Relaxed surfaces of NaNd2Co2Si2 (I4/mmm)

Miller indices refer to the conventional cell with roughly a = 4.0 Å, c = 18.0 Å. A slab's termination, or an adsorbate's site, needn't be the most stable one. Unless it was free, the lattice is the bulk crystal's, which may come from another functional.

A (001) slab (4 Co, 2 Na, 4 Nd and 4 Si atoms, net moment 2.1 μB), relaxed in r2SCAN+rVV10 with the first 6 atoms held:
14
Lattice="3.9784 0 0 0 3.9784 0 0 0 32.156" pbc="T T F"
Nd 1.989 1.989 12.222
Na 0 0 14.793
Nd 1.989 1.989 17.363
Si 0 0 18.465
Co 1.989 0 19.594
Co 0 1.989 19.594
Nd 0 0 7.791
Si 1.989 1.989 8.852
Co 1.989 0 10.002
Co 0 1.989 10.002
Si 0 0 11.126
Si 1.989 1.989 20.705
Nd 0 0 21.826
Na 1.989 1.989 24.573

A (107) slab (10 Co, 5 Na, 10 Nd and 10 Si atoms, net moment 3 μB), relaxed in r2SCAN+rVV10 with the first 14 atoms held:
35
Lattice="3.9784 0 0 -1.9892 16.9147 0 0 0 28.308" pbc="T T F"
Na 1.989 10.365 12.277
Co 0 1.089 12.842
Si 1.989 15.725 13.042
Nd 0 13.462 13.264
Nd 0 3.993 13.549
Si 1.989 1.73 13.772
Co 0 16.366 13.971
Na 1.989 7.09 14.536
Co 1.989 14.728 15.101
Si 1.989 12.45 15.3
Nd 0 10.187 15.523
Nd 0 0.718 15.808
Si 0 15.37 16.031
Co 0 13.091 16.23
Na 1.989 16.712 7.776
Si 0 5.525 8.556
Nd 1.989 3.209 8.757
Co 1.989 5.82 9.534
Na 1.989 13.471 9.863
Co 0 4.38 10.635
Si 0 2.111 10.783
Nd 0 7.235 10.93
Nd 0 16.747 11
Si 1.989 5.021 11.607
Co 1.989 2.739 11.716
Na 1.989 3.883 16.829
Co 1.989 11.504 17.359
Si 1.989 9.216 17.477
Nd 1.989 14.393 18.053
Nd 0 7.042 18.196
Si 0 12.184 18.348
Co 0 9.909 18.423
Co 1.989 8.486 19.569
Nd 1.989 11.081 20.313
Si 0 8.794 20.542

A (107) slab (16 Co, 8 Na, 16 Nd and 16 Si atoms, net moment 6.3 μB), relaxed in r2SCAN+rVV10 with the first 13 atoms held:
56
Lattice="3.9784 0 0 -1.9892 16.9147 0 0 0 35.0841" pbc="T T F"
Nd 0 10.187 15.523
Nd 0 0.718 15.808
Si 0 15.37 16.031
Co 0 13.091 16.23
Na 1.989 3.815 16.795
Co 1.989 11.453 17.359
Si 1.989 9.175 17.559
Nd 0 6.912 17.782
Nd 1.989 14.358 18.067
Si 0 12.095 18.289
Co 0 9.816 18.489
Na 1.989 0.54 19.054
Co 1.989 8.178 19.618
Na 1.989 16.705 7.784
Si 0 5.48 8.59
Nd 1.989 3.194 8.769
Co 1.989 5.789 9.577
Na 1.989 13.484 9.87
Co 0 4.374 10.689
Si 0 2.118 10.787
Nd 0 7.233 10.914
Nd 0 16.757 11.009
Co 1.989 2.745 11.737
Si 1.989 5.023 11.669
Na 1.989 10.418 12.213
Co 0 1.118 12.831
Si 1.989 15.753 13.07
Nd 0 13.48 13.274
Nd 0 3.994 13.639
Si 1.989 1.736 13.781
Co 0 16.38 13.972
Na 1.989 7.13 14.3
Co 1.989 14.726 15.108
Si 1.989 12.449 15.299
Si 1.989 5.903 19.807
Nd 0 3.651 19.991
Nd 1.989 11.066 20.337
Si 0 8.803 20.549
Co 0 6.523 20.748
Na 0 14.149 21.534
Co 1.989 4.878 21.865
Si 1.989 2.617 21.996
Nd 0 0.375 22.174
Nd 1.989 7.774 22.566
Si 0 5.532 22.804
Co 0 3.237 22.962
Na 0 10.91 23.621
Co 1.989 1.654 24.053
Si 0 16.279 24.141
Nd 1.989 4.53 24.805
Nd 1.989 14.102 24.921
Co 0 0.049 25.096
Si 0 2.32 25.057
Co 0 15.559 26.245
Nd 1.989 1.224 27.017
Si 1.989 15.875 27.227

A (105) slab (8 Co, 4 Na, 8 Nd and 8 Si atoms, net moment 2.2 μB), relaxed in r2SCAN+rVV10 with the first 9 atoms held:
28
Lattice="3.9784 0 0 -1.9892 13.8255 0 0 0 26.817" pbc="T T F"
Co 1.989 0.473 11.336
Co 1.989 12.868 12.718
Nd 0 2.023 12.941
Si 1.989 10.652 13.287
Na 1.989 5.24 13.409
Si 0 13.652 13.53
Nd 0 8.456 13.876
Co 0 11.437 14.099
Co 1.989 10.006 15.481
Si 0 2.728 7.758
Na 1.989 10.72 7.889
Nd 1.989 0.469 8.336
Co 1.989 3.177 8.673
Nd 0 4.792 9.828
Co 0 1.936 9.992
Si 1.989 13.546 10.514
Na 1.989 8.118 10.613
Si 1.989 2.713 10.85
Nd 0 11.341 11.109
Nd 1.989 12.983 15.696
Si 1.989 7.771 15.955
Na 1.989 2.431 16.195
Si 0 10.842 16.337
Co 0 8.612 16.782
Nd 0 5.748 17.029
Co 1.989 7.398 18.141
Nd 1.989 10.083 18.462
Si 0 7.861 19.052
